Relaxed structures: GaZn on amorphous ZrO2

The learned potential PET-MAD made the oxide and the electrode by melting and quenching. DFT then relaxed the atoms toward forces of 0.1 eV/Å.

A periodic stack of oxide and electrode (Ga36O84Zn35Zr42), relaxed in r2SCAN:
197
Lattice="10.5 0 0 0 10.5 0 0 0 26.5585" pbc="T T T"
Zr 2.158 2.56 0.082
Zr 2.132 8.192 0.16
Zr 9.811 0.434 0.384
Zr 7.546 2.914 0.604
O 3.518 4.088 0.591
Zr 9.955 5.55 0.693
O 0.86 9.636 0.761
O 3.759 6.621 0.879
O 1.072 6.684 1.047
O 3.299 1.163 1.075
O 5.991 9.566 1.093
O 0.971 4.089 1.178
O 6.435 6.991 1.245
O 3.285 9.085 1.514
O 0.738 1.574 1.586
O 6.069 1.674 1.592
O 6.073 4.326 1.613
O 8.814 4.198 1.808
O 8.731 9.401 1.8
O 8.627 1.493 1.891
Zr 2.492 5.318 1.938
Zr 4.824 7.932 2.23
O 9.167 6.679 2.264
Zr 2.086 0.104 2.428
Zr 7.178 10.494 2.574
Zr 7.388 5.78 2.771
Zr 10.229 2.645 3.048
Zr 5.447 3.064 3.211
O 3.618 4.292 3.314
O 2.969 6.869 3.393
O 0.79 9.207 3.412
Zr 9.468 8.28 3.49
O 3.936 1.763 3.64
O 5.568 6.54 3.587
O 5.724 9.208 3.652
O 0.747 4.194 3.854
O 1.383 1.544 4.021
O 7.087 4.127 3.987
O 3.187 9.801 3.99
O 6.424 1.295 4.154
O 8.256 9.729 4.335
O 7.868 7.133 4.367
O 9.427 1.707 4.689
Zr 4.646 0.308 4.927
Zr 4.153 5.789 4.943
O 0.308 7.067 4.862
Zr 2.043 8.318 4.906
Zr 2.748 3.034 4.956
O 4.895 3.759 5.276
Zr 6.287 8.004 5.358
O 4.082 7.83 5.58
O 2.463 5.069 5.694
Zr 0.304 5.181 5.661
Zr 7.848 0.752 5.819
O 8.94 4.668 5.88
Zr 0.56 1.012 5.972
O 3.409 1.395 6.136
Zr 6.996 4.228 6.093
O 1.413 9.718 6.121
O 6.165 9.975 6.14
O 5.923 6.088 6.157
O 1.12 2.943 6.287
O 7.093 2.353 6.62
O 9.424 0.423 7.06
Ga 3.399 1.589 8.139
Zn 5.5 6.15 8.265
Zn 4.551 3.858 8.431
Zn 0.83 6.157 8.379
Ga 1.73 3.606 8.591
Zn 8.665 6.715 8.578
Ga 6.503 8.362 8.775
Ga 9.792 0.086 9.097
Ga 9.739 4.304 9.108
Zn 7.161 4.399 9.079
Zn 1.945 10.438 9.446
Ga 3.161 5.609 9.505
Ga 3.378 8.101 9.507
Zn 4.614 10.232 9.518
Ga 5.764 2.124 9.702
Ga 0.526 8.273 9.667
Zn 8.4 2.217 9.797
Ga 7.175 10.457 10.067
Ga 0.667 2.045 10.437
Zn 8.636 8.383 10.615
Ga 6.764 6.45 10.708
Zn 4.236 3.681 11.113
Ga 0.4 5.834 11.086
Zn 3.246 1.356 11.238
Ga 6.862 3.816 11.682
Ga 9.515 3.548 12.031
Zn 2.73 5.52 12.09
Ga 4.83 9.878 12.22
Ga 4.648 7.223 12.34
Zn 7.372 9.779 12.685
Zn 9.393 8.33 13.126
Ga 7.209 6.867 13.243
Zn 0.779 1.82 13.299
Ga 7.339 1.841 13.347
Zn 5.09 4.632 13.399
Ga 3.017 3.162 13.526
Zn 1.111 6.987 13.509
Ga 1.001 9.743 13.461
Zn 9.39 5.632 13.686
Zn 3.215 0.636 13.784
Ga 3.28 8.54 14.2
Zn 9.262 0.275 14.305
Zn 0.982 4.398 14.483
Zn 9.413 2.915 14.618
Ga 7.255 4.296 14.735
Zn 3.106 5.893 14.682
Ga 5.775 10.469 14.741
Ga 5.126 2.476 15.006
Ga 5.547 6.583 15.188
Zn 7.514 8.606 15.278
Ga 9.999 7.543 15.69
Zn 2.018 1.035 16.657
Ga 3.557 9.344 16.72
Zn 9.843 1.066 16.802
Zn 1.285 5.624 16.895
Ga 0.837 9.337 17.049
Zn 8.328 3.223 17.1
Ga 0.409 3.284 17.074
Ga 3.112 3.181 17.227
Zn 3.877 5.48 17.209
Ga 9.167 5.627 17.28
Zn 4.613 1.016 17.438
Zn 6.239 9.549 17.362
Ga 6.562 5.519 17.457
Zn 8.78 9.431 17.451
Ga 5.766 3.19 17.571
Zn 5.063 7.516 17.83
Ga 7.42 1.101 18.12
Ga 2.441 7.455 18.09
Zn 7.521 7.57 18.548
Zn 10.235 7.552 18.55
O 2.656 0.45 19.72
Zr 2.353 2.396 19.962
O 3.126 7.669 20.018
O 7.627 1.326 20.124
O 2.296 4.603 20.232
O 0.37 2.679 20.383
O 10.148 6.859 20.413
O 8.875 4.365 20.569
O 5.165 4.998 20.632
O 7.149 7.2 20.617
Zr 0.386 4.992 20.809
O 5.342 9.932 20.776
Zr 3.285 9.498 20.876
Zr 8.96 2.384 21.144
Zr 7.038 5.222 21.077
Zr 3.554 5.97 21.199
O 3.885 2.326 21.284
Zr 5.811 1.397 21.441
O 8.738 9.051 21.848
O 1.412 9.543 21.769
O 7.036 3.094 21.861
Zr 6.608 8.636 21.876
O 1.602 6.564 22.021
Zr 0.026 8.119 21.956
O 4.747 7.619 22.367
O 6.89 0.124 22.671
O 0.382 4.22 22.66
O 3.167 4.878 22.902
O 3.583 9.916 22.934
O 9.408 1.458 22.97
O 1.733 1.84 23.024
O 6.932 5.525 23.044
O 5.276 2.076 23.294
O 10.04 6.748 23.406
Zr 3.428 2.933 23.461
Zr 8.607 10.097 23.677
Zr 1.734 10.491 23.762
O 8.621 3.839 23.857
Zr 1.422 5.631 23.891
O 7.446 8.229 23.948
O 0.012 9.392 23.885
Zr 6.601 3.454 24.012
Zr 4.211 8.337 24.245
Zr 10.369 2.863 24.287
Zr 8.491 5.952 24.364
O 4.85 4.252 24.727
O 1.816 3.703 24.863
O 2.568 7.038 24.886
O 3.557 1.767 25.236
O 5.453 9.682 25.192
O 10.282 5.075 25.292
O 2.771 9.505 25.292
O 0.78 1.197 25.434
O 5.486 7.093 25.386
O 6.454 2.025 25.639
O 8.362 10.054 25.74
O 7.185 4.621 25.837
O 9.202 2.357 26.067
O 8.598 6.951 26.138
Zr 7.025 8.364 26.137
Zr 4.976 0.778 26.36
Zr 5.174 5.291 26.412

A periodic stack of oxide and electrode (Ga36O84Zn35Zr42), relaxed in r2SCAN:
197
Lattice="10.5 0 0 0 10.5 0 0 0 27.0502" pbc="T T T"
Zr 6.574 8.071 0.106
Zr 7.89 1.433 0.349
Zr 3.974 10.12 0.344
Zr 3.608 3.011 0.687
O 7.046 10.089 0.8
O 0.233 4.892 0.852
O 7.274 3.378 0.969
O 5.821 6.267 1.125
Zr 9.762 6.508 1.182
O 1.747 2.273 1.256
O 4.81 8.554 1.309
O 2.177 9.88 1.322
O 9.645 2.327 1.357
O 4.544 1.233 1.717
O 8.025 7.892 1.66
O 2.252 7.146 1.776
O 10.269 10.176 1.913
O 3.894 4.485 2.044
Zr 4.126 6.851 2.303
O 8.583 5.317 2.537
Zr 8.304 9.643 2.523
O 7.652 1.255 2.562
Zr 0.705 1.531 2.773
Zr 8.122 3.312 2.876
Zr 1.461 8.593 2.976
O 10.229 7.365 3.106
Zr 5.622 0.981 3.52
O 3.417 8.364 3.7
O 6.543 9.666 3.673
O 6.078 3.038 3.76
O 2.352 2.563 3.913
O 9.933 2.74 3.866
Zr 3.792 4.106 4.035
O 5.047 5.978 4.084
O 1.277 10.474 4.053
O 2.461 5.527 4.342
Zr 8.866 6.271 4.305
O 9.11 9.63 4.489
O 4.062 0.446 4.8
O 8.1 4.28 4.823
O 7.496 7.359 5.291
O 1.285 8.174 5.328
O 6.709 1.104 5.459
O 10.254 5.587 5.551
Zr 3.457 9.089 5.597
Zr 7.312 9.657 5.643
O 4.333 3.028 5.701
Zr 2.641 1.744 5.787
Zr 10.086 3.423 5.806
Zr 5.572 6.689 5.854
Zr 0.172 10.011 5.931
O 0.469 1.538 6.028
Zr 6.639 3.146 5.958
Zr 1.713 6.179 6.016
O 5.466 8.801 6.185
O 1.648 3.873 6.349
O 3.571 7.066 6.378
O 2.249 10.327 6.63
O 5.98 4.972 6.735
O 8.55 2.933 6.924
O 8.808 10.055 6.951
Ga 2.377 3.95 8.235
Zn 5.154 4.375 8.554
Ga 6.284 2.084 8.836
Zn 8.979 2.371 8.921
Ga 8.237 10.458 8.88
Zn 3.66 1.859 8.98
Ga 0.775 5.949 9.005
Ga 10.193 8.326 8.999
Zn 1 2.299 9.541
Zn 7.151 8.422 9.825
Zn 5.513 10.448 9.77
Zn 7.372 4.081 10.065
Ga 3.57 5.75 10.106
Zn 8.666 6.417 10.053
Zn 4.592 8.162 10.149
Ga 2.885 10.176 10.061
Ga 0.038 0.093 10.169
Zn 6.119 6.194 10.173
Ga 9.945 4.224 10.412
Ga 1.944 7.823 10.528
Ga 4.481 3.259 11.045
Zn 1.891 4.168 11.239
Zn 6.712 1.979 11.54
Zn 9.985 8.011 11.727
Ga 2.311 1.624 11.803
Ga 8.844 0.412 12.096
Ga 5.766 10.172 12.431
Ga 8.664 3.383 12.624
Ga 5.875 5.883 12.765
Zn 3.201 9.957 12.972
Ga 8.573 6.205 13.136
Ga 1.749 7.837 13.32
Ga 7.794 8.728 13.328
Zn 0.811 3.223 13.495
Zn 5.145 3.341 13.47
Ga 2.171 5.36 13.602
Zn 10.386 9.605 13.836
Ga 4.974 8.115 14.07
Ga 7.109 1.828 14.369
Zn 1.704 1.081 14.455
Ga 9.644 1.485 14.54
Ga 4.437 1.158 14.769
Ga 10.157 5.12 14.863
Zn 4.421 5.429 14.874
Zn 2.946 3.263 15.02
Ga 7.132 4.544 15.018
Zn 6.35 10.06 15.415
Zn 2.41 9.37 15.503
Ga 0.275 7.585 15.662
Ga 8.39 8.536 15.875
Ga 6.367 6.858 16.255
Zn 3.656 7.378 17.115
Zn 9.617 1.432 17.153
Ga 9.408 4.014 17.2
Ga 3.389 4.735 17.243
Zn 3.24 2.053 17.423
Ga 1.073 5.679 17.42
Zn 1.316 0.476 17.511
Zn 5.373 0.968 17.487
Zn 7.396 2.493 17.631
Zn 5.573 8.968 17.753
Zn 7.608 10.494 17.831
Ga 1.541 8.412 17.906
Zn 1.079 2.993 17.996
Zn 7.352 5.113 17.993
Zn 9.791 9.413 17.953
Ga 5.264 3.568 18.407
Zn 3.468 10.016 18.372
Ga 9.537 6.615 18.519
Ga 5.42 6.512 18.778
Zn 7.65 8.139 18.774
O 0.801 3.196 20.219
O 2.428 5.994 20.274
O 5.134 3.437 20.418
O 8.357 2.045 20.514
O 3.713 9.29 20.457
O 9.703 6.262 20.554
Zr 0.785 5.079 20.925
O 7.677 8.417 20.864
Zr 7.855 10.382 20.903
Zr 3.603 7.307 21.133
O 9.947 10.498 21.159
O 6.084 0.81 21.311
Zr 6.832 3.065 21.44
Zr 10.117 2.182 21.531
O 3.096 1.775 21.662
Zr 4.194 0.131 21.854
Zr 3.699 3.663 21.974
Zr 8.324 6.816 21.967
O 7.324 4.941 22.132
O 4.544 5.753 22.09
O 9.991 4.066 22.289
O 1.961 7.902 22.357
O 2.012 4.709 22.596
Zr 0.504 9.507 22.592
O 9.717 8 22.872
O 5.451 3.294 22.998
O 4.503 8.673 22.973
O 8.291 2.328 23.099
O 6.686 7.457 23.159
O 2.389 10.154 23.244
O 7.839 10.219 23.177
O 0.267 1.234 23.288
O 4.834 0.641 23.838
Zr 5.808 5.785 23.768
O 8.769 6.057 23.965
O 3.234 3.065 24.103
Zr 8.907 4.054 24.102
Zr 6.234 9.295 24.134
Zr 2.861 8.15 24.282
Zr 9.021 0.799 24.534
O 3.751 6.303 24.495
Zr 2.492 1.19 24.563
O 10.441 9.558 24.644
Zr 2.109 5.004 24.665
O 1.241 6.941 24.799
Zr 5.441 2.392 24.876
O 6.9 4.199 24.854
O 0.237 4.326 25.011
Zr 9.566 7.582 25.026
O 7.793 8.611 25.423
O 6.947 1.206 25.503
O 6.029 6.57 25.646
O 9.074 2.644 25.727
O 2.52 9.579 25.821
O 1.069 1.344 25.918
O 5.183 9.192 25.878
O 3.898 1.412 26.177
O 2.354 3.976 26.446
O 9.271 0.243 26.527
O 5.063 3.69 26.466
O 8.449 6.151 26.686
Zr 0.358 3.222 26.869
Zr 6.677 4.993 26.869
O 10.419 8.04 26.944
Zr 0.626 9.946 26.882

A periodic stack of oxide and electrode (Ga36O84Zn35Zr42), relaxed in r2SCAN:
197
Lattice="10.5 0 0 0 10.5 0 0 0 26.6895" pbc="T T T"
Zr 1.504 5.432 0.013
Zr 3.584 8.365 0.105
Zr 7.696 2.445 0.192
O 0.464 0.717 0.357
Zr 1.884 2.158 0.658
O 4.697 6.619 0.732
O 8.337 0.599 0.836
O 5.84 1.594 0.757
O 6.417 4.21 1.039
O 2.234 7.054 1.19
O 6.517 8.972 1.274
O 7.851 6.585 1.373
O 1.724 4.022 1.503
O 10.464 5.985 1.49
Zr 4.784 3.324 1.755
O 9.269 8.926 1.75
O 3.379 1.218 1.856
Zr 8.832 4.879 2.048
Zr 5.267 0.026 2.1
Zr 9.864 0.504 2.183
O 8.62 2.705 2.175
O 3.927 8.881 2.253
Zr 0.552 7.689 2.464
O 0.97 1.874 2.703
O 0.995 9.709 2.772
O 3.73 4.731 2.88
Zr 3.918 6.815 2.879
Zr 7.518 8.07 2.858
O 5.48 2.135 3.197
O 5.97 6.735 3.156
O 6.792 10.021 3.441
Zr 2.381 0.532 3.578
Zr 1.665 3.885 3.617
O 10.128 4.168 3.589
O 1.956 7.036 3.802
O 9.482 7.28 3.799
O 7.593 4.658 3.883
O 9.265 0.776 4.157
Zr 8.601 2.812 4.332
O 2.902 2.476 4.39
O 4.201 0.123 4.459
O 7.279 8.009 4.949
Zr 6.307 5.894 5.038
O 4.278 6.679 4.971
Zr 4.917 2.458 5.165
O 7 1.77 5.369
O 1.643 4.8 5.419
Zr 7.167 10.194 5.41
O 1.665 0.155 5.47
O 5.388 4.264 5.654
O 9.995 2.598 5.838
Zr 9.173 7.492 5.8
Zr 2.425 6.661 5.879
Zr 10.386 0.647 6.217
O 9.022 9.556 6.194
Zr 3.774 10.164 6.446
O 7.921 6.036 6.472
O 0.532 7.442 6.466
O 5.701 9.691 6.556
O 2.955 8.403 6.806
O 4.341 1.599 6.93
Zn 0.557 3.947 6.889
Zn 1.282 8.724 7.979
Ga 8.025 5.411 8.387
Ga 3.179 5.494 8.487
Zn 1.271 0.731 8.727
Ga 5.032 1.633 8.824
Zn 1.974 3.153 8.775
Ga 9.058 1.059 8.929
Zn 10.483 4.978 9.021
Zn 7.136 3.099 9.052
Zn 5.698 5.397 9.338
Zn 6.81 7.563 9.744
Ga 5.563 9.832 9.767
Zn 4.219 7.455 9.885
Ga 1.47 7.132 9.986
Ga 2.896 9.613 10.005
Zn 4.194 3.656 10.17
Zn 8.106 9.606 10.345
Ga 9.257 7.082 10.397
Ga 0.146 9.575 10.517
Ga 0.124 2.405 10.616
Zn 2.781 1.618 10.719
Zn 1.791 4.675 10.843
Zn 7.864 1.643 11.079
Ga 8.903 4.442 11.075
Zn 6.355 3.805 11.572
Ga 5.476 6.342 11.934
Ga 4.55 10.412 12.106
Zn 2.824 6.713 12.171
Zn 4.328 2.502 12.69
Ga 1.28 1.966 12.976
Ga 7.615 10.326 13.027
Ga 9.085 6.363 13.105
Zn 0.556 9.962 13.066
Ga 1.396 4.786 13.367
Ga 2.934 9.111 13.518
Zn 7.447 2.489 13.573
Ga 6.772 7.837 13.69
Ga 4.16 5.221 13.93
Ga 0.935 7.366 13.903
Zn 7.017 5.085 14.046
Zn 9.546 1.178 14.275
Ga 9.517 3.895 14.263
Ga 5.44 0.749 14.354
Ga 9.168 8.81 14.592
Ga 2.816 3.091 14.84
Zn 5.484 3.292 15.076
Ga 4.542 7.532 15.065
Zn 1.437 0.782 15.368
Ga 3.451 9.832 16.051
Zn 0.837 5.731 16.186
Zn 1.354 8.329 16.293
Zn 7.558 1.973 16.374
Zn 7.144 7.521 16.351
Ga 9.838 0.913 16.922
Zn 5.228 0.96 16.949
Ga 9.769 3.73 16.991
Ga 3.269 6.35 17.232
Ga 9.384 8.608 17.229
Ga 2.142 3.849 17.347
Ga 4.707 3.648 17.464
Zn 8.941 6.098 17.494
Zn 5.304 8.685 17.564
Ga 7.461 10.145 17.639
Ga 7.25 4.08 17.722
Zn 2.788 1.306 17.769
Zn 5.793 6.174 18.005
Zn 0.756 7.119 18.441
Ga 2.945 8.822 18.45
Zn 0.813 10.243 18.614
Zn 0.53 2.409 18.704
O 7.62 0.123 19.642
Zr 5.989 1.358 19.576
O 7.328 2.892 19.674
O 5.119 6.336 19.987
O 2.411 4.77 20.383
O 0.804 6.996 20.38
Zr 4.319 4.564 20.51
O 4.612 2.52 20.621
O 7.274 8.06 20.628
O 0.029 3.008 20.684
Zr 5.176 8.235 20.704
O 0.067 9.975 20.715
O 5.119 10.359 20.818
O 9.166 5.21 21.033
Zr 8.536 9.672 21.182
Zr 8.407 3.276 21.264
Zr 0.73 5.171 21.352
Zr 1.503 8.562 21.556
O 2.427 0.026 21.66
O 6.685 4.706 21.71
Zr 0.728 1.302 21.766
O 3.475 7.936 21.872
O 9.021 1.244 21.991
Zr 7.772 6.501 21.96
Zr 4.076 1.16 22.167
O 2.388 2.491 22.183
O 9.357 7.926 22.179
O 6.371 1.962 22.434
O 4.213 4.935 22.56
O 5.904 7.472 22.686
O 1.424 6.728 22.889
O 7.464 9.831 22.907
O 0.549 4.2 23.238
O 8.189 3.459 23.352
O 0.829 9.223 23.387
Zr 5.904 3.839 23.474
Zr 3.504 6.548 23.526
Zr 7.762 1.279 23.772
O 0.662 1.464 23.762
O 8.713 6.042 23.76
O 4.699 0.051 23.852
O 4.182 2.633 23.896
Zr 2.143 3.121 24.145
Zr 10.197 7.513 24.054
Zr 5.972 8.938 24.154
Zr 9.553 4.211 24.749
O 5.988 5.23 24.866
O 4.292 7.824 24.879
O 2.715 5.277 24.959
O 6.433 2.483 25.091
Zr 0.879 10.394 25.15
O 8.976 2.1 25.302
O 9.663 9.055 25.347
O 6.988 10.455 25.305
O 0.08 6.057 25.45
O 2.51 1.276 25.456
Zr 4.705 1.36 25.62
O 7.02 7.805 25.551
O 0.894 3.496 25.834
O 1.914 8.868 25.882
O 8.666 4.353 26.636
Zr 6.41 6.066 26.622
Zr 8.058 9.271 26.636
O 3.766 3.032 26.681
O 4.516 10.103 26.668

A periodic stack of oxide and electrode (Ga36O84Zn35Zr42), relaxed in r2SCAN:
197
Lattice="10.5 0 0 0 10.5 0 0 0 26.9058" pbc="T T T"
Zr 6.72 6.101 0.333
Zr 3.153 7.437 0.349
Zr 9.4 3.738 0.354
O 2.065 0.408 0.474
O 0.715 2.704 0.517
Zr 8.284 9.207 0.473
O 4.343 9.11 0.575
O 8.071 2.165 0.726
Zr 6.006 2.313 0.935
O 1.36 8.253 0.934
O 9.98 0.044 1.111
O 0.225 5.117 1.146
O 4.765 6.445 1.133
O 6.779 7.956 1.326
O 5.966 4.28 1.363
O 2.727 4.101 1.476
O 9.334 7.915 1.542
O 4.75 0.991 1.948
O 7.966 5.608 1.954
Zr 1.367 9.917 2.122
O 7.483 10.205 2.067
Zr 0.492 6.703 2.248
Zr 5.469 9.504 2.327
O 2.645 6.805 2.431
Zr 8.91 1.25 2.54
Zr 4.074 5.146 2.538
Zr 1.183 3.314 2.629
O 9.433 3.275 2.566
O 7.001 2.146 3.073
O 3.316 9.623 3.13
O 0.639 1.205 3.159
Zr 7.877 7.416 3.155
Zr 7.367 4.181 3.339
O 1.064 4.978 3.716
O 5.863 8.042 3.695
O 2.937 2.916 3.762
O 5.374 4.187 3.784
O 9.73 6.754 3.795
O 0.873 8.741 3.766
Zr 3.817 1.107 4.152
O 5.709 0.04 4.254
O 3.764 5.9 4.489
O 7.34 5.901 4.501
Zr 2.946 7.798 4.497
O 8.872 0.924 4.551
O 8.226 8.597 4.795
Zr 6.938 1.514 5.201
O 2.328 0.596 5.302
Zr 0.39 0.975 5.346
O 7.641 3.49 5.328
O 4.938 2.176 5.523
Zr 10.127 7.988 5.451
O 0.301 2.941 5.581
Zr 4.271 4.155 5.579
Zr 0.767 4.899 5.724
O 1.47 7.016 5.657
Zr 6.209 8.799 5.679
O 4.21 8.537 5.789
O 9.596 6.017 6.322
Zr 7.588 5.386 6.434
O 10.472 9.744 6.42
O 6.848 0.04 6.607
O 2.523 4.439 6.583
O 5.625 4.822 6.814
O 6.943 7.304 6.875
Zn 6.853 0.555 8.533
Ga 8.613 3.038 8.546
Zn 2.479 4.99 8.545
Ga 3.947 7.358 8.585
Zn 0.241 9.393 8.553
Zn 5.166 5.062 8.822
Zn 6.876 7.483 8.905
Zn 1.219 7.12 9.106
Zn 10.237 5.077 9.178
Ga 1.949 0.88 9.287
Ga 4.473 0.926 9.334
Zn 6.187 2.871 9.52
Ga 9.944 1.139 9.561
Zn 9.32 7.302 9.819
Ga 7.611 5.2 9.936
Ga 8.364 9.538 9.893
Zn 3.793 3.373 10.037
Ga 1.249 3.27 10.052
Ga 2.573 9.003 10.129
Ga 5.343 9.112 10.105
Zn 5.362 6.526 10.909
Zn 7.633 1.349 10.996
Ga 2.73 6.098 11.061
Zn 9.206 3.55 11.255
Zn 5.081 1.929 11.869
Ga 0.981 0.423 12.021
Ga 9.91 7.502 12.333
Zn 0.89 4.569 12.441
Ga 2.643 2.619 12.604
Ga 6.998 5.153 12.634
Ga 1.885 8.448 12.832
Ga 6.044 10.094 12.779
Zn 3.427 0.145 12.939
Ga 8.877 10.082 12.859
Ga 9.963 2.079 13.362
Ga 7.18 2.41 13.373
Ga 5.839 7.577 13.365
Ga 3.55 6.461 13.593
Ga 4.933 3.873 13.749
Zn 9.288 4.538 13.987
Ga 8.184 6.902 14.252
Zn 0.899 6.334 14.409
Zn 2.471 4.241 14.706
Zn 10.243 8.593 14.808
Zn 2.127 9.844 15.109
Ga 7.371 0.061 15.236
Ga 4.724 10.418 15.255
Zn 0.34 3 15.742
Ga 10.219 0.411 15.834
Ga 2.823 1.876 15.813
Zn 5.658 2.314 15.806
Zn 8.292 2.582 15.877
Zn 2.668 6.087 16.629
Ga 3.908 8.456 16.756
Zn 5.323 6.348 16.857
Ga 7.879 6.74 16.853
Ga 10.468 6.896 16.944
Zn 4.156 4.063 17.006
Zn 6.767 4.33 17.128
Zn 6.532 8.756 17.189
Zn 9.291 4.569 17.291
Zn 2.176 10.417 17.681
Ga 8.126 0.212 17.752
Ga 1.253 4.329 17.892
Zn 10.284 9.375 18.022
Zn 0.431 1.713 18.168
Zn 1.875 7.932 18.171
Ga 6.025 2.092 18.369
Ga 4.791 10.301 18.41
Ga 3.108 2.188 18.478
Zn 8.571 2.549 18.6
O 1.163 4.484 19.987
O 2.09 7.738 20.132
O 10.395 9.507 20.056
O 4.458 9.639 20.347
Zr 9.641 4.636 20.59
O 4.255 5.891 20.607
O 8.86 2.589 20.705
O 7.519 4.722 20.673
Zr 3.015 4.286 20.787
O 5.941 7.781 20.858
Zr 3.448 0.899 20.981
O 9.772 6.596 20.954
O 7.666 0.407 21.125
Zr 9.679 0.631 21.085
Zr 3.794 7.809 21.196
Zr 6.85 2.566 21.378
Zr 0.452 8.091 21.362
Zr 6.286 5.925 21.636
O 5.28 1.141 21.754
Zr 6.219 9.678 21.839
O 2.708 2.55 21.922
O 2.24 10.105 21.938
O 5.367 3.966 22.026
O 0.145 1.57 22.529
O 2.152 4.932 22.473
O 9.743 9.448 22.488
O 9.966 4.237 22.57
O 2.111 7.605 22.81
O 4.583 8.91 22.941
O 7.078 7.951 23.033
O 4.703 6.31 23.203
Zr 1.167 3.09 23.251
O 7.124 2.568 23.384
O 7.321 5.323 23.442
Zr 2.565 9.464 23.84
O 7.115 10.337 23.773
O 9.73 7.139 24.048
Zr 2.704 5.971 24.146
Zr 8.656 8.885 24.064
Zr 5.709 4.155 24.174
Zr 9.285 5.284 24.215
Zr 5.609 7.718 24.459
O 3.648 4.14 24.584
O 3.815 0.218 24.707
O 0.836 4.665 24.773
O 1.667 2.147 25.039
O 0.973 9.857 24.955
Zr 7.507 1.451 25.083
O 3.508 7.87 25.132
O 9.401 2.425 25.458
O 5.681 5.908 25.508
O 6.387 3.081 25.748
O 8.928 10.29 25.652
O 7.356 8.04 25.761
Zr 0.346 0.891 26.076
O 8.45 5.159 26.143
O 2.544 5.789 26.246
Zr 2.434 3.684 26.324
O 6.163 0.597 26.513
Zr 3.979 0.483 26.598
O 4.047 2.492 26.793
